Relaxed point defects in In2S3 (P61)

Each is one defect in a periodic cell, named by the atoms that it adds and removes. Nearby atoms may have rearranged, and its site needn't be the most stable one. Unless it was free, the lattice is the bulk crystal's, which may come from another functional.

One S vacancy (In36S53, charge +2), relaxed in r2SCAN:
89
Lattice="10.511 6.0685 0 0 12.1371 0 0 0 18.7564" pbc="T T T"
S 4.816 4.129 0.07
S 1.348 10.027 0.098
S 1.074 5.649 0.381
S 8.229 5.593 0.415
S 4.542 12.087 0.459
S 9.583 8.154 2.401
In 4.818 4.031 2.59
S 2.783 7.978 2.625
In 1.388 10.011 2.633
S 6.312 14.209 2.625
In 1.382 5.974 3.091
In 8.429 5.978 3.098
S 9.351 12.241 3.062
S 5.903 6.178 3.166
S 2.362 12.213 3.219
In 4.916 12.222 3.166
S 5.906 9.937 3.329
S 2.577 3.832 3.544
In 8.353 10.012 3.46
S 9.635 15.976 3.563
In 9.416 12.424 5.6
In 5.946 6.182 5.68
S 1.346 6.464 5.729
S 8.401 6.469 5.72
In 2.411 12.284 5.731
S 4.875 12.535 5.79
S 8.426 10.158 6.041
In 5.885 10.279 6.082
In 2.464 4.29 6.247
S 1.085 2.151 6.332
S 4.566 8.15 6.295
S 8.04 14.307 6.321
In 9.488 16.413 6.252
S 4.931 4.192 6.668
S 1.438 10.252 6.683
In 1.095 2.232 8.844
In 4.643 8.226 8.805
S 5.668 10.492 8.757
In 8.097 14.309 8.842
S 2.108 4.471 8.902
S 9.105 16.557 8.898
In 4.555 4.302 9.373
In 1.045 10.354 9.366
S 5.712 14.175 9.45
S 2.268 8.126 9.468
S 9.19 8.167 9.452
In 7.924 10.331 9.657
S 9.328 12.363 9.72
S 5.891 6.378 9.811
S 2.32 12.47 9.788
In 9.207 8.114 11.972
In 2.219 8.16 11.974
S 0.739 10.125 12.03
In 5.711 14.23 11.955
S 4.25 4.07 12.054
S 7.739 10.113 12.188
S 1.171 5.98 12.54
In 5.622 6.095 12.505
S 4.655 12.057 12.529
In 2.099 12.169 12.455
In 9.153 12.186 12.476
S 8.158 5.999 12.674
S 0.928 2.202 12.948
S 4.473 8.282 12.942
S 7.981 14.35 12.872
In 4.602 12.101 15.015
In 1.114 5.913 15.052
S 2.167 11.756 15.123
S 9.178 11.751 15.124
S 5.647 5.686 15.208
In 8.08 5.969 15.198
In 8.083 13.95 15.544
In 1.084 1.808 15.596
In 4.545 7.871 15.568
S 2.452 3.929 15.693
S 9.446 16.098 15.718
S 5.869 10.083 15.805
S 5.626 14.09 16.003
S 2.097 7.922 16.066
S 9.113 8.012 16.224
In 2.445 3.862 18.199
In 5.175 10.102 18.151
S 8.433 13.648 18.229
In 9.493 15.857 18.213
S 1.592 1.54 18.256
S 4.897 7.737 18.321
In 9.699 7.498 18.675
In 6.029 14.042 18.697
In 2.404 7.713 18.75

One S vacancy (In36S53, charge -2), relaxed in r2SCAN:
89
Lattice="10.511 6.0685 0 0 12.1371 0 0 0 18.7564" pbc="T T T"
In 2.551 7.847 0.048
In 5.898 13.883 0.009
S 4.661 3.96 0.086
S 1.263 10.047 0.115
S 8.005 5.573 0.368
S 1.162 5.76 0.373
S 4.611 11.807 0.387
In 7.945 10.213 2.197
S 9.493 8.267 2.39
In 4.761 4.003 2.589
In 1.277 10.053 2.617
S 2.694 8.038 2.729
S 6.216 14.162 2.693
In 8.358 6.123 2.916
In 1.307 5.976 3.068
In 4.804 12.123 3.053
S 9.3 12.184 3.133
S 5.793 6.174 3.172
S 2.273 12.244 3.221
S 9.507 16.073 3.497
S 2.519 3.841 3.569
S 5.945 10.024 3.704
In 9.34 12.188 5.628
In 5.899 6.241 5.671
S 8.344 6.479 5.687
In 2.361 12.293 5.742
S 1.272 6.406 5.763
S 4.777 12.603 5.84
In 9.414 16.42 6.161
In 2.419 4.256 6.26
In 5.894 10.415 6.299
S 8.088 14.239 6.306
S 1.025 2.137 6.405
S 4.559 8.213 6.365
S 1.37 10.228 6.617
S 4.896 4.229 6.673
S 8.359 10.25 6.745
In 4.622 8.227 8.849
In 8.151 14.28 8.806
In 1.093 2.159 8.941
S 2.121 4.405 8.945
S 9.106 16.551 8.862
S 5.616 10.471 8.995
In 1.043 10.331 9.317
In 4.566 4.271 9.381
S 2.238 8.095 9.486
In 8.077 10.285 9.457
S 5.771 14.175 9.489
S 9.274 8.085 9.674
S 2.436 12.373 9.693
S 5.857 6.359 9.806
S 9.369 12.418 9.823
In 2.284 8.194 12.001
S 0.795 10.155 12.013
In 5.765 14.209 12.008
S 4.299 4.051 12.073
S 7.803 10.142 12.115
S 8.155 5.83 12.414
In 9.256 8.122 12.358
In 2.245 12.153 12.413
In 5.639 6.109 12.528
In 9.177 12.167 12.522
S 1.211 6.036 12.59
S 4.774 12.016 12.595
S 1.208 2.245 12.694
S 4.515 8.29 12.998
S 8.01 14.329 12.972
In 8.23 5.774 14.924
In 1.226 6.003 15.107
S 9.141 8.043 15.117
S 2.207 11.754 15.075
In 4.662 11.943 15.147
S 5.773 5.719 15.187
S 9.29 11.762 15.196
In 1.127 1.855 15.429
S 2.521 3.98 15.672
In 8.082 13.889 15.672
In 4.769 7.915 15.824
S 9.498 15.991 15.798
S 6.08 10.073 15.922
S 5.615 14.033 16.018
S 2.266 7.982 16.091
S 1.101 1.647 18.025
In 2.278 3.772 18.178
S 8.36 13.638 18.317
In 9.368 15.907 18.345
S 5.001 7.786 18.432
In 8.943 8.062 18.386
In 6.385 9.97 18.556

One S vacancy (In36S53, charge +1, atomic moments summing to 0.5 μB), relaxed in r2SCAN:
89
Lattice="10.511 6.0685 0 0 12.1371 0 0 0 18.7564" pbc="T T T"
S 4.785 4.041 0.066
S 1.296 10.08 0.082
S 4.66 11.844 0.347
S 8.163 5.638 0.397
S 1.108 5.76 0.364
S 9.579 8.157 2.424
In 4.798 3.987 2.574
In 1.331 10.047 2.594
S 6.282 14.166 2.63
S 2.763 8.049 2.65
In 4.871 12.144 2.993
S 9.337 12.255 3.049
In 1.38 6.02 3.051
In 8.383 5.991 3.067
S 5.856 6.154 3.161
S 2.325 12.243 3.16
S 5.902 9.879 3.334
In 8.34 10.021 3.439
S 2.549 3.865 3.538
S 9.59 15.997 3.557
In 9.391 12.431 5.582
In 5.915 6.174 5.667
S 1.32 6.472 5.72
S 8.367 6.472 5.709
In 2.416 12.289 5.672
S 4.87 12.511 5.695
S 8.416 10.166 6.029
In 5.871 10.275 6.052
In 2.445 4.298 6.231
In 9.472 16.428 6.246
S 1.088 2.145 6.327
S 4.546 8.147 6.294
S 8.028 14.317 6.331
S 4.911 4.185 6.669
S 1.423 10.283 6.671
S 5.682 10.496 8.739
In 1.109 2.223 8.839
In 4.642 8.237 8.802
S 2.102 4.47 8.896
In 8.097 14.309 8.852
S 9.109 16.558 8.901
In 4.549 4.299 9.378
In 1.051 10.37 9.373
S 2.268 8.142 9.472
S 9.201 8.171 9.451
S 5.714 14.173 9.474
In 7.933 10.337 9.657
S 9.335 12.369 9.729
S 5.875 6.383 9.809
S 2.328 12.477 9.811
S 4.243 4.066 12.047
In 9.21 8.102 11.976
In 2.232 8.173 11.987
S 0.743 10.135 12.036
In 5.689 14.208 11.993
S 7.751 10.112 12.181
S 1.175 5.992 12.547
In 5.592 6.11 12.524
In 2.115 12.164 12.512
In 9.158 12.184 12.506
S 8.14 5.987 12.644
S 4.652 12.042 12.6
S 7.969 14.34 12.885
S 0.927 2.196 12.957
S 4.469 8.295 12.96
In 1.14 5.957 15.069
S 9.202 11.766 15.144
In 4.622 11.981 15.135
S 5.631 5.698 15.189
In 8.064 5.95 15.168
S 2.158 11.752 15.165
In 1.08 1.81 15.625
In 8.055 13.938 15.58
S 2.438 3.941 15.706
In 4.594 7.917 15.688
S 9.42 16.088 15.72
S 5.981 10.028 15.795
S 2.112 7.976 16.044
S 5.596 14.061 15.999
S 9.085 8.017 16.148
In 2.403 3.901 18.214
S 8.405 13.673 18.247
In 9.443 15.892 18.223
S 1.471 1.606 18.285
S 4.925 7.692 18.314
In 6.101 9.92 18.386
In 9.539 7.629 18.654
In 2.487 7.833 18.737
In 5.96 13.928 18.698

One S vacancy (In36S53, charge -1, atomic moments summing to 0.6 μB), relaxed in r2SCAN:
89
Lattice="10.511 6.0685 0 0 12.1371 0 0 0 18.7564" pbc="T T T"
In 2.528 7.843 0.016
In 5.929 13.929 0.006
S 4.802 4.062 0.071
S 1.281 10.058 0.098
S 1.156 5.74 0.323
S 8.197 5.762 0.358
S 4.563 11.894 0.383
In 7.939 10.119 2.089
In 4.803 4.028 2.585
S 9.557 8.276 2.587
In 1.275 10.028 2.603
S 2.676 8.005 2.686
S 6.227 14.165 2.688
In 1.277 5.945 3.014
In 8.392 6.115 3.01
S 9.254 12.124 3.028
In 4.789 12.149 3.064
S 5.839 6.197 3.168
S 2.249 12.229 3.202
S 2.549 3.839 3.516
S 9.505 16.042 3.49
S 5.935 10.017 3.604
In 9.282 12.158 5.533
In 5.915 6.232 5.675
S 1.215 6.384 5.684
S 8.363 6.447 5.735
In 2.342 12.267 5.713
S 4.767 12.57 5.801
In 2.415 4.266 6.209
In 5.869 10.374 6.235
In 9.418 16.371 6.173
S 1.031 2.136 6.343
S 8.066 14.214 6.279
S 4.547 8.188 6.351
S 1.371 10.221 6.642
S 4.886 4.227 6.654
S 8.324 10.224 6.675
In 4.617 8.235 8.849
In 8.122 14.251 8.784
In 1.119 2.168 8.853
S 2.112 4.421 8.906
S 5.585 10.491 8.949
S 9.085 16.515 8.869
In 1.02 10.325 9.347
In 4.559 4.284 9.37
In 8.038 10.316 9.379
S 2.236 8.097 9.497
S 9.247 8.083 9.487
S 5.738 14.17 9.471
S 5.86 6.371 9.821
S 2.372 12.397 9.752
S 9.359 12.399 9.796
In 9.245 8.113 12.017
In 2.261 8.177 12.014
S 0.769 10.137 12.038
In 5.744 14.202 11.988
S 4.289 4.055 12.059
S 7.795 10.106 12.075
S 8.171 5.933 12.536
In 5.626 6.115 12.537
In 2.181 12.149 12.471
In 9.163 12.15 12.505
S 1.197 6.008 12.582
S 4.719 12.03 12.609
S 1.026 2.189 12.863
S 7.997 14.319 12.937
S 4.499 8.299 13.001
In 8.189 5.893 15.057
In 1.184 5.965 15.1
S 2.216 11.725 15.129
S 5.733 5.726 15.197
S 9.243 11.77 15.176
In 4.672 11.966 15.157
In 1.126 1.787 15.586
In 8.073 13.923 15.634
S 2.487 3.94 15.676
In 4.72 7.93 15.784
S 9.156 7.996 15.819
S 9.473 16.033 15.75
S 6.075 10.073 15.937
S 5.611 14.058 16.023
S 2.22 7.958 16.071
S 1.456 1.589 18.221
In 2.428 3.836 18.187
S 8.382 13.706 18.308
In 9.396 15.963 18.276
S 4.984 7.795 18.404
In 9.451 7.98 18.629
In 6.198 10.04 18.556

One In vacancy (In35S54, charge -3), loosely relaxed in r2SCAN:
89
Lattice="10.511 6.0685 0 0 12.1371 0 0 0 18.7564" pbc="T T T"
In 2.436 7.861 0.012
S 1.225 10.087 0.063
S 8.207 10.089 0.112
S 1.09 5.793 0.405
S 8.219 5.781 0.394
S 4.445 11.797 0.435
In 4.916 3.851 2.368
In 1.362 10.131 2.557
In 8.297 10.087 2.612
S 2.765 8.102 2.675
S 9.758 8.104 2.694
In 4.97 12.209 2.855
In 1.423 6.034 3.081
In 8.42 6.023 3.064
S 5.899 6.088 3.148
S 9.392 12.231 3.226
S 2.391 12.254 3.243
S 6.311 14.203 3.16
S 2.667 3.936 3.532
S 6.048 10.005 3.552
S 9.626 16.017 3.552
In 5.921 6.109 5.631
In 2.452 12.227 5.733
In 9.433 12.252 5.736
S 1.371 6.41 5.8
S 8.361 6.407 5.781
S 4.842 12.507 5.908
In 2.512 4.22 6.185
In 5.921 10.334 6.2
In 9.446 16.359 6.234
S 1.093 2.109 6.305
S 4.625 8.13 6.315
S 8.107 14.224 6.422
S 8.396 10.22 6.646
S 4.952 4.148 6.727
S 1.398 10.217 6.678
In 1.103 2.17 8.8
In 4.634 8.177 8.811
S 2.144 4.388 8.904
S 5.6 10.429 8.913
S 9.104 16.551 8.928
In 8.092 14.3 8.962
In 1.038 10.328 9.346
In 8.046 10.322 9.328
In 4.582 4.191 9.434
S 2.245 8.091 9.474
S 9.234 8.079 9.452
S 9.424 12.367 9.703
S 5.761 14.14 9.684
S 5.855 6.329 9.828
S 2.331 12.424 9.758
In 2.208 8.15 11.986
In 9.201 8.155 11.968
S 0.759 10.139 12.023
S 7.753 10.14 12.005
S 4.231 4.076 12.081
S 4.628 11.948 12.45
In 9.133 12.199 12.414
In 5.729 14.237 12.408
In 5.584 6.109 12.521
In 2.121 12.181 12.469
S 1.166 5.987 12.565
S 8.129 6.018 12.586
S 8.169 14.439 12.668
S 0.938 2.204 12.905
S 4.447 8.292 12.952
In 4.63 11.974 14.983
In 1.024 5.954 15.091
In 8.111 5.971 15.112
S 2.168 11.801 15.134
S 9.096 11.8 15.057
S 5.657 5.737 15.17
S 5.579 14.214 15.154
In 1.066 1.834 15.666
S 2.373 3.993 15.723
In 4.535 7.905 15.674
In 8.025 14.003 15.685
S 9.449 16.14 15.672
S 5.891 10.041 15.812
S 2.06 7.966 16.03
S 9.1 8.016 16.01
S 8.187 13.815 18.16
In 9.329 15.897 18.213
S 1.371 1.698 18.299
In 2.478 3.943 18.278
S 4.875 7.684 18.292
In 5.758 10.016 18.376
S 4.808 3.923 18.716
In 9.455 7.894 18.753

One In vacancy (In35S54, charge -2, atomic moments summing to 0.6 μB), loosely relaxed in r2SCAN:
89
Lattice="10.511 6.0685 0 0 12.1371 0 0 0 18.7564" pbc="T T T"
S 1.245 10.107 0.094
S 8.238 10.098 0.086
S 4.584 11.863 0.055
S 4.859 3.633 0.175
S 1.146 5.755 0.403
S 8.193 5.801 0.403
In 4.85 12.012 2.441
In 4.766 3.759 2.583
In 1.28 10.037 2.594
In 8.282 10.103 2.595
S 2.76 8.079 2.672
S 9.723 8.112 2.699
In 1.383 6.039 3.065
In 8.379 6.03 3.055
S 5.845 5.973 3.188
S 2.407 12.174 3.177
S 9.349 12.259 3.214
S 5.99 10.012 3.492
S 2.507 3.895 3.598
S 5.842 13.899 3.647
S 9.552 16.004 3.567
In 5.923 6.174 5.668
In 2.499 12.33 5.66
In 9.434 12.319 5.734
S 1.362 6.497 5.782
S 8.364 6.462 5.753
In 5.974 10.41 6.148
S 4.907 12.684 6.063
In 2.463 4.312 6.247
S 1.107 2.149 6.315
S 4.643 8.224 6.277
In 9.486 16.434 6.262
S 8.147 14.294 6.463
S 8.426 10.248 6.578
S 1.463 10.321 6.64
S 4.918 4.214 6.72
In 1.128 2.178 8.816
In 4.658 8.249 8.784
S 2.131 4.419 8.929
S 5.615 10.516 8.856
S 9.165 16.599 8.916
In 8.123 14.349 9.029
In 8.063 10.363 9.306
In 4.579 4.22 9.439
S 2.266 8.12 9.428
S 9.251 8.122 9.447
In 1.096 10.371 9.35
S 5.756 14.166 9.635
S 9.461 12.384 9.664
S 5.856 6.368 9.789
S 2.388 12.459 9.764
In 2.188 8.121 11.95
In 9.219 8.185 11.971
S 0.774 10.139 12.006
S 7.762 10.169 11.979
S 4.249 4.075 12.078
S 4.649 11.965 12.438
In 9.111 12.248 12.412
In 5.757 14.235 12.356
In 5.606 6.11 12.495
In 2.139 12.174 12.481
S 8.179 14.493 12.521
S 1.136 5.975 12.58
S 8.148 6.032 12.571
S 0.956 2.199 12.932
S 4.425 8.268 12.919
In 4.66 11.941 14.974
S 5.661 5.686 15.145
In 1.01 5.94 15.113
In 8.116 5.924 15.096
S 2.194 11.775 15.138
S 9.07 11.825 15.078
S 5.632 14.165 15.196
In 4.517 7.839 15.62
In 1.093 1.811 15.68
S 5.93 9.946 15.691
S 9.392 16.052 15.703
S 2.394 3.99 15.777
In 7.989 13.916 15.946
S 2.054 7.963 16.032
S 9.121 7.956 16.027
In 5.842 9.913 18.217
In 9.346 15.941 18.242
S 1.394 1.666 18.32
In 2.547 3.888 18.328
S 4.87 7.636 18.273
S 8.249 13.822 18.397
In 2.426 7.867 18.738
In 9.477 7.889 18.746

One interstitial S atom (In36S55, charge -2), loosely relaxed in r2SCAN:
91
Lattice="10.511 6.0685 0 0 12.1371 0 0 0 18.7564" pbc="T T T"
S 1.277 10.009 0.123
S 8.211 10.094 0.131
In 2.424 7.682 0.333
S 8.224 5.804 0.41
S 4.614 11.882 0.382
S 2.527 5.342 1.429
In 4.599 4.15 2.4
In 8.305 10.091 2.642
In 1.24 10.168 2.629
S 6.124 14.262 2.615
S 9.753 8.099 2.697
S 2.645 8.208 2.93
In 8.36 6.072 3.127
In 4.852 12.208 3.111
S 5.849 6.173 3.248
S 2.3 12.326 3.218
S 9.506 12.172 3.295
S 6.028 10.025 3.546
In 1.533 5.966 3.624
S 9.498 16.038 3.556
S 2.718 3.744 4.104
In 2.345 12.282 5.744
In 5.904 6.132 5.764
S 8.347 6.43 5.831
In 9.357 12.223 5.806
S 4.795 12.513 5.808
S 1.285 6.374 6.15
In 5.854 10.301 6.252
S 8.046 14.247 6.339
In 9.457 16.379 6.261
S 4.564 8.125 6.405
S 0.977 2.047 6.506
In 2.477 4.15 6.555
S 1.415 10.191 6.645
S 8.328 10.174 6.649
S 4.99 4.155 6.872
In 4.598 8.172 8.949
S 5.572 10.443 8.925
In 8.114 14.259 8.856
S 9.152 16.484 8.93
In 1.073 2.028 8.989
S 2.128 4.262 9.124
In 1.094 10.196 9.402
In 8.021 10.284 9.354
In 4.617 4.211 9.478
S 9.17 8.01 9.479
S 5.751 14.073 9.521
S 2.268 8.016 9.655
S 9.394 12.348 9.685
S 5.955 6.296 9.78
S 2.409 12.303 9.786
In 9.159 8.099 11.985
S 0.723 10.12 12.038
S 7.772 10.128 12.003
In 5.765 14.151 12.034
S 4.332 4.018 12.103
In 2.254 8.176 12.369
In 9.217 12.14 12.415
S 1.202 5.906 12.495
In 5.686 6.086 12.458
In 2.084 12.134 12.484
S 8.207 5.909 12.608
S 4.737 8.352 12.639
S 4.639 12.013 12.561
S 0.929 2.177 12.832
S 8.048 14.328 12.834
S 2.158 8.311 15.027
S 9.166 11.713 15
S 5.637 5.794 15.136
In 8.09 5.945 15.125
In 1.157 5.992 15.106
In 4.607 12.041 15.065
S 2.159 11.809 15.163
S 2.562 3.88 15.425
In 4.582 8.046 15.374
In 1.085 1.875 15.588
In 8.12 13.868 15.571
S 6.009 10.101 15.694
S 9.403 16.072 15.733
S 5.662 14.052 15.92
S 9.12 7.972 16.028
S 0.959 6.208 17.633
In 2.451 4.151 17.945
S 4.708 7.796 18.098
S 1.43 1.865 18.232
In 5.819 9.975 18.206
In 9.399 15.983 18.247
S 8.406 13.727 18.27
S 4.964 4.032 18.594
In 9.517 7.912 18.743
In 5.971 13.941 18.701

One interstitial S atom (In36S55, charge -1, atomic moments summing to 0.7 μB), relaxed in r2SCAN:
91
Lattice="10.511 6.0685 0 0 12.1371 0 0 0 18.7564" pbc="T T T"
S 1.316 10.005 0.107
S 8.24 10.106 0.128
In 2.475 7.701 0.347
S 8.242 5.811 0.402
S 4.645 11.874 0.412
S 2.127 5.148 1.401
In 4.59 4.164 2.392
In 8.328 10.09 2.641
In 1.249 10.185 2.603
S 6.116 14.289 2.631
S 9.772 8.096 2.682
S 2.667 8.18 2.893
In 8.36 6.069 3.102
In 4.89 12.192 3.118
S 5.825 6.193 3.207
S 2.338 12.315 3.217
S 9.41 12.233 3.324
S 9.518 16.036 3.545
In 1.417 6.114 3.643
S 6.051 10.01 3.555
S 2.664 3.895 3.984
In 5.875 6.151 5.731
In 2.369 12.278 5.743
S 8.322 6.436 5.789
In 9.296 12.24 5.841
S 4.818 12.508 5.81
S 1.234 6.433 6.167
In 5.863 10.293 6.269
In 9.447 16.399 6.26
S 1.034 2.102 6.449
S 4.543 8.134 6.401
S 8.018 14.283 6.354
In 2.453 4.234 6.547
S 1.405 10.212 6.646
S 8.334 10.165 6.668
S 4.942 4.16 6.813
S 5.57 10.44 8.942
In 8.117 14.284 8.871
S 9.15 16.512 8.93
In 1.082 2.055 8.951
In 4.588 8.176 8.95
S 2.117 4.298 9.117
In 1.087 10.209 9.407
In 8.018 10.291 9.375
In 4.602 4.22 9.469
S 9.183 8.023 9.466
S 5.748 14.096 9.52
S 2.257 8.022 9.658
S 9.378 12.363 9.708
S 5.946 6.297 9.767
S 2.405 12.32 9.765
In 9.176 8.075 11.971
S 0.729 10.124 12.046
S 7.786 10.106 12.031
In 5.772 14.163 12.032
S 4.33 4.021 12.101
In 2.242 8.171 12.358
In 9.219 12.115 12.443
S 1.207 5.888 12.475
In 5.682 6.087 12.452
In 2.116 12.131 12.461
S 8.2 5.898 12.605
S 4.665 12.019 12.576
S 4.715 8.347 12.665
S 0.942 2.164 12.827
S 8.045 14.293 12.891
S 5.633 5.777 15.145
In 1.214 5.942 15.06
In 8.086 5.94 15.123
S 2.14 8.259 15.084
S 9.236 11.719 15.074
S 2.167 11.768 15.14
In 4.608 12.034 15.083
S 2.582 3.83 15.38
In 4.58 8.023 15.384
In 1.063 1.822 15.539
In 8.136 13.873 15.604
S 5.997 10.079 15.716
S 9.418 16.077 15.733
S 9.113 7.972 16.021
S 5.674 14.027 15.994
S 1.081 6.148 17.72
In 2.544 4.011 17.871
S 4.751 7.759 18.141
S 1.453 1.778 18.178
In 5.844 9.962 18.228
In 9.427 16 18.241
S 8.438 13.747 18.308
S 4.945 4.067 18.636
In 9.542 7.923 18.735
In 6 13.939 18.744

One interstitial In atom (In37S54, charge +3), loosely relaxed in r2SCAN:
91
Lattice="10.511 6.0685 0 0 12.1371 0 0 0 18.7564" pbc="T T T"
S 4.771 4.036 0.056
S 8.273 10.206 0.079
S 8.11 5.85 0.34
S 1.132 5.842 0.463
S 4.758 12.002 0.483
In 8.333 14.149 2.404
In 4.793 4.12 2.544
In 1.388 10.134 2.458
S 9.742 8.107 2.623
S 2.81 8.156 2.596
In 8.193 10.004 2.556
In 8.326 6.109 3.02
In 1.52 6.103 3.122
S 5.812 6.276 3.139
In 4.823 12.114 3.2
S 2.295 12.291 3.189
S 9.401 12.12 3.364
S 6.111 14.318 3.369
S 9.592 16.026 3.422
S 2.56 3.885 3.493
S 5.995 9.964 3.555
In 5.868 6.235 5.689
S 8.342 6.418 5.675
In 2.295 12.23 5.742
S 1.426 6.457 5.759
S 4.736 12.475 5.836
In 9.523 12.28 6.024
In 2.478 4.223 6.238
S 1.033 2.137 6.304
S 4.554 8.215 6.334
In 5.915 10.348 6.319
S 8.114 14.277 6.355
In 9.332 16.482 6.538
S 4.942 4.182 6.62
S 8.402 10.203 6.626
S 1.277 10.207 6.658
In 1.099 2.161 8.825
S 2.08 4.42 8.868
In 4.58 8.225 8.853
S 5.59 10.473 8.945
In 8.035 14.262 8.904
S 9.018 16.529 9.081
In 4.523 4.283 9.337
In 8.036 10.259 9.335
S 5.62 14.119 9.339
S 9.226 8.031 9.439
In 1.006 10.316 9.415
S 2.19 8.082 9.461
S 9.401 12.352 9.611
S 5.86 6.346 9.758
S 2.334 12.397 9.758
In 5.614 14.148 11.833
In 9.224 8.108 11.946
S 4.235 4.028 12.007
In 2.223 8.147 11.969
S 7.776 10.106 12.013
S 0.737 10.105 12.08
In 9.197 12.101 12.306
In 5.604 6.073 12.443
S 1.189 5.952 12.53
S 4.646 11.984 12.496
In 2.093 12.158 12.453
S 7.999 14.335 12.516
S 8.149 5.963 12.565
S 0.963 2.203 12.896
S 4.486 8.27 12.887
In 1.076 5.995 15.033
In 4.607 11.983 14.983
In 8.075 14.098 15.013
S 5.634 5.697 15.143
In 8.052 6.039 15.052
S 9.121 11.896 15.108
S 2.177 11.795 15.154
In 1.062 1.844 15.568
In 4.57 7.909 15.554
S 2.386 4.007 15.732
S 5.955 10.061 15.703
S 9.375 16.107 15.655
S 5.688 14.11 15.78
S 2.102 7.998 16.002
S 9.104 8.019 16.019
In 9.42 16.178 18.121
In 2.31 3.931 18.227
In 5.881 10.035 18.198
S 1.393 1.664 18.279
S 4.919 7.779 18.252
In 5.814 13.994 18.279
In 2.467 7.882 18.646
In 9.457 7.942 18.676
S 1.291 10.152 18.73
S 8.32 13.966 18.709

One interstitial In atom (In37S54, charge +1), loosely relaxed in r2SCAN:
91
Lattice="10.511 6.0685 0 0 12.1371 0 0 0 18.7564" pbc="T T T"
S 1.201 10.111 0.023
S 8.279 10.095 0.018
S 4.744 3.978 0.136
S 1.116 5.755 0.374
S 4.673 11.71 0.438
S 8.104 5.788 0.503
In 5.61 7.972 1.912
S 2.822 8.061 2.495
In 1.377 10.094 2.52
In 8.397 10.115 2.53
In 4.72 3.785 2.629
S 9.792 8.088 2.637
S 6.298 14.061 2.647
In 1.435 6.021 3.069
In 8.517 6 3.162
In 4.932 12.066 3.158
S 2.411 12.223 3.196
S 9.413 12.26 3.185
S 5.954 5.787 3.466
S 2.484 3.81 3.557
S 9.679 15.974 3.553
S 6.26 10.044 3.773
S 1.397 6.478 5.711
In 2.406 12.277 5.736
In 9.451 12.276 5.716
S 8.462 6.45 5.805
S 4.846 12.546 5.81
In 6.028 6.169 5.991
S 1.06 2.126 6.325
In 2.43 4.273 6.261
S 8.112 14.267 6.322
In 9.522 16.37 6.266
S 4.671 8.198 6.364
In 5.97 10.413 6.442
S 4.899 4.123 6.704
S 1.467 10.227 6.674
S 8.449 10.3 6.765
In 1.051 2.162 8.838
In 8.094 14.313 8.844
S 2.035 4.422 8.894
In 4.557 8.225 8.887
S 9.09 16.565 8.894
S 5.569 10.476 9.017
In 4.484 4.218 9.355
S 2.154 8.057 9.409
In 1.021 10.333 9.369
In 8.047 10.349 9.437
S 9.182 8.082 9.474
S 5.711 14.126 9.45
S 5.841 6.306 9.713
S 2.318 12.429 9.786
S 9.331 12.453 9.84
In 2.082 8.059 11.921
S 4.177 4.018 11.991
In 9.17 8.113 11.983
S 0.683 10.082 12.015
In 5.654 14.182 11.954
S 7.699 10.087 12.066
In 5.583 6.042 12.391
S 1.064 5.9 12.545
S 8.122 5.941 12.534
S 4.592 12.03 12.548
In 2.052 12.124 12.471
In 9.033 12.149 12.509
S 4.394 8.244 12.729
S 0.911 2.168 12.923
S 7.884 14.325 12.952
S 5.553 5.687 15.03
In 7.999 5.934 15.04
In 4.536 12.019 15.05
In 1.004 5.875 15.054
S 2.099 11.72 15.139
S 9.072 11.727 15.162
In 4.422 7.909 15.33
S 5.89 10.005 15.549
In 0.999 1.77 15.597
In 8 13.93 15.624
S 2.376 3.92 15.696
S 9.319 16.095 15.733
S 1.937 7.991 15.852
S 9.042 7.915 16.046
S 5.531 14.005 16.075
S 4.744 7.692 17.939
In 5.904 9.927 18.036
In 2.367 3.861 18.195
In 9.286 16.029 18.235
S 1.384 1.606 18.264
S 8.37 13.752 18.295
In 2.298 7.858 18.487
In 9.454 7.84 18.72
In 5.915 13.844 18.731

One interstitial In atom (In37S54, charge +2, atomic moments summing to 0.7 μB), loosely relaxed in r2SCAN:
91
Lattice="10.511 6.0685 0 0 12.1371 0 0 0 18.7564" pbc="T T T"
S 1.212 10.125 0.019
S 8.276 10.071 0.029
S 4.753 4.028 0.108
S 1.125 5.749 0.404
S 4.64 11.781 0.398
S 8.118 5.791 0.495
In 5.279 7.962 2.086
In 8.399 10.084 2.526
In 1.322 10.163 2.51
In 4.707 3.81 2.59
S 2.717 8.069 2.573
S 9.813 8.086 2.625
S 6.293 14.09 2.626
In 1.363 5.955 3.092
In 8.529 6.015 3.148
In 4.908 12.092 3.086
S 9.351 12.247 3.184
S 2.39 12.261 3.184
S 5.938 5.853 3.425
S 9.646 15.971 3.546
S 2.496 3.793 3.559
S 6.172 9.956 3.616
S 1.357 6.442 5.709
In 2.419 12.273 5.731
In 9.409 12.26 5.725
S 4.879 12.493 5.735
S 8.452 6.447 5.785
In 6.029 6.172 6.011
S 1.081 2.119 6.334
In 2.438 4.268 6.279
S 4.642 8.186 6.35
S 8.103 14.269 6.323
In 9.525 16.369 6.275
In 5.931 10.376 6.463
S 4.913 4.114 6.681
S 1.475 10.226 6.664
S 8.402 10.252 6.705
In 8.098 14.306 8.847
In 1.066 2.163 8.851
S 2.055 4.424 8.904
In 4.548 8.21 8.893
S 9.092 16.563 8.891
S 5.555 10.465 9.021
In 4.5 4.214 9.362
S 2.15 8.053 9.411
In 1.022 10.333 9.372
In 8.036 10.33 9.428
S 5.712 14.122 9.45
S 9.19 8.077 9.465
S 5.852 6.302 9.703
S 2.327 12.421 9.787
S 9.334 12.424 9.809
In 2.1 8.071 11.92
S 4.202 4.02 12.014
In 9.169 8.115 11.975
S 0.695 10.087 12.019
In 5.666 14.171 11.955
S 7.703 10.091 12.066
In 5.599 6.035 12.405
S 1.088 5.912 12.549
S 8.127 5.936 12.54
S 4.604 12.017 12.548
In 2.061 12.13 12.468
In 9.055 12.141 12.496
S 4.419 8.235 12.733
S 0.913 2.172 12.909
S 7.906 14.318 12.93
In 8.042 5.935 15.044
In 4.532 12.021 15.042
S 5.589 5.697 15.112
In 1.043 5.883 15.051
S 2.104 11.712 15.139
S 9.113 11.736 15.164
In 4.488 7.898 15.319
In 1.019 1.774 15.574
S 5.888 9.988 15.579
In 8.023 13.933 15.594
S 2.4 3.919 15.687
S 9.355 16.09 15.729
S 2.056 7.965 15.925
S 9.063 7.931 16.034
S 5.554 14.004 16.049
In 5.921 10.019 18.042
In 2.373 3.864 18.182
S 4.804 7.764 18.224
In 9.292 16.027 18.226
S 1.407 1.607 18.252
S 8.379 13.753 18.282
In 2.281 7.863 18.534
In 9.473 7.826 18.686
In 5.931 13.897 18.703
